Relaxed structures: Sr3SiO

Biaxial strain was applied to Sr3SiO in the (100) plane. Positive strain is tensile. Indices refer to the conventional cell of the ordered crystal (Imma). The atoms and the rest of the lattice relaxed, so that the only stress is the imposed one.

Sr3SiO (Imma), relaxed in HSE06 (VASP):
{"group": "Imma", "cell": {"a": 7.108, "b": 10.081, "c": 7.146}, "sites": [["O", "4a", 0, 0, 0], ["Si", "4e", 0, 0.25, 0.4954], ["Sr", "4e", 0, 0.25, 0.9383], ["Sr", "8g", 0.25, 0.0321, 0.25]]}

Sr3SiO (Imma), relaxed in PBEsol (Quantum ESPRESSO):
{"group": "Imma", "cell": {"a": 7.033, "b": 9.964, "c": 7.073}, "sites": [["O", "4a", 0, 0, 0], ["Si", "4e", 0, 0.25, 0.5047], ["Sr", "4e", 0, 0.25, 0.0616], ["Sr", "8g", 0.25, 0.032, 0.75]]}

Sr3SiO (Imma), -0.5% biaxial strain in the (100) plane, relaxed in HSE06 (VASP):
{"group": "Imma", "cell": {"a": 7.124, "b": 10.03, "c": 7.11}, "sites": [["O", "4a", 0, 0, 0], ["Si", "4e", 0, 0.25, 0.5049], ["Sr", "4e", 0, 0.25, 0.0611], ["Sr", "8g", 0.25, 0.0317, 0.75]]}

Sr3SiO (Imma), -0.5% biaxial strain in the (100) plane, relaxed in PBEsol (Quantum ESPRESSO):
{"group": "Imma", "cell": {"a": 7.05, "b": 9.914, "c": 7.038}, "sites": [["O", "4a", 0, 0, 0], ["Si", "4e", 0, 0.25, 0.505], ["Sr", "4e", 0, 0.25, 0.061], ["Sr", "8g", 0.25, 0.0316, 0.75]]}

Sr3SiO (Imma), -0.5% biaxial strain in the (100) plane, relaxed in r2SCAN (VASP):
{"group": "Imma", "cell": {"a": 7.133, "b": 10.041, "c": 7.122}, "sites": [["O", "4a", 0, 0, 0], ["Si", "4e", 0, 0.25, 0.5049], ["Sr", "4e", 0, 0.25, 0.0614], ["Sr", "8g", 0.25, 0.0319, 0.75]]}

Sr3SiO (Imma), +0.5% biaxial strain in the (100) plane, relaxed in HSE06 (VASP):
{"group": "Imma", "cell": {"a": 7.092, "b": 10.131, "c": 7.182}, "sites": [["O", "4a", 0, 0, 0], ["Si", "4e", 0, 0.25, 0.4957], ["Sr", "4e", 0, 0.25, 0.9376], ["Sr", "8g", 0.25, 0.0325, 0.25]]}

Sr3SiO (Imma), +0.5% biaxial strain in the (100) plane, relaxed in PBEsol (Quantum ESPRESSO):
{"group": "Imma", "cell": {"a": 7.016, "b": 10.014, "c": 7.109}, "sites": [["O", "4a", 0, 0, 0], ["Si", "4e", 0, 0.25, 0.4956], ["Sr", "4e", 0, 0.25, 0.9378], ["Sr", "8g", 0.25, 0.0324, 0.25]]}

Sr3SiO (Imma), +0.5% biaxial strain in the (100) plane, relaxed in r2SCAN (VASP):
{"group": "Imma", "cell": {"a": 7.099, "b": 10.142, "c": 7.194}, "sites": [["O", "4a", 0, 0, 0], ["Si", "4e", 0, 0.25, 0.4956], ["Sr", "4e", 0, 0.25, 0.9372], ["Sr", "8g", 0.25, 0.0328, 0.25]]}

Sr3SiO (Imma), +1% biaxial strain in the (100) plane, relaxed in HSE06 (VASP):
{"group": "Imma", "cell": {"a": 7.077, "b": 10.181, "c": 7.218}, "sites": [["O", "4a", 0, 0, 0], ["Si", "4e", 0, 0.25, 0.4959], ["Sr", "4e", 0, 0.25, 0.9369], ["Sr", "8g", 0.25, 0.033, 0.25]]}

Sr3SiO (Imma), +1% biaxial strain in the (100) plane, relaxed in PBEsol (Quantum ESPRESSO):
{"group": "Imma", "cell": {"a": 7.0, "b": 10.064, "c": 7.144}, "sites": [["O", "4a", 0, 0, 0], ["Si", "4e", 0, 0.25, 0.4959], ["Sr", "4e", 0, 0.25, 0.9372], ["Sr", "8g", 0.25, 0.0328, 0.25]]}

Sr3SiO (Imma), +1% biaxial strain in the (100) plane, relaxed in r2SCAN (VASP):
{"group": "Imma", "cell": {"a": 7.084, "b": 10.192, "c": 7.23}, "sites": [["O", "4a", 0, 0, 0], ["Si", "4e", 0, 0.25, 0.4958], ["Sr", "4e", 0, 0.25, 0.9365], ["Sr", "8g", 0.25, 0.0333, 0.25]]}

Sr3SiO (Imma), +1% biaxial strain in the (100) plane, other dimensions held, relaxed in HSE06 (VASP):
{"group": "Imma", "cell": {"a": 7.108, "b": 10.181, "c": 7.218}, "sites": [["O", "4a", 0, 0, 0], ["Si", "4e", 0, 0.25, 0.4956], ["Sr", "4e", 0, 0.25, 0.9369], ["Sr", "8g", 0.25, 0.033, 0.25]]}

Sr3SiO (Imma), +1% biaxial strain in the (100) plane, other dimensions held, relaxed in PBEsol (Quantum ESPRESSO):
{"group": "Imma", "cell": {"a": 7.033, "b": 10.064, "c": 7.144}, "sites": [["O", "4a", 0, 0, 0], ["Si", "4e", 0, 0.25, 0.4955], ["Sr", "4e", 0, 0.25, 0.9371], ["Sr", "8g", 0.25, 0.0328, 0.25]]}

Sr3SiO (Imma), +1% biaxial strain in the (100) plane, other dimensions held, relaxed in r2SCAN (VASP):
{"group": "Imma", "cell": {"a": 7.116, "b": 10.192, "c": 7.23}, "sites": [["O", "4a", 0, 0, 0], ["Si", "4e", 0, 0.25, 0.4955], ["Sr", "4e", 0, 0.25, 0.9364], ["Sr", "8g", 0.25, 0.0333, 0.25]]}
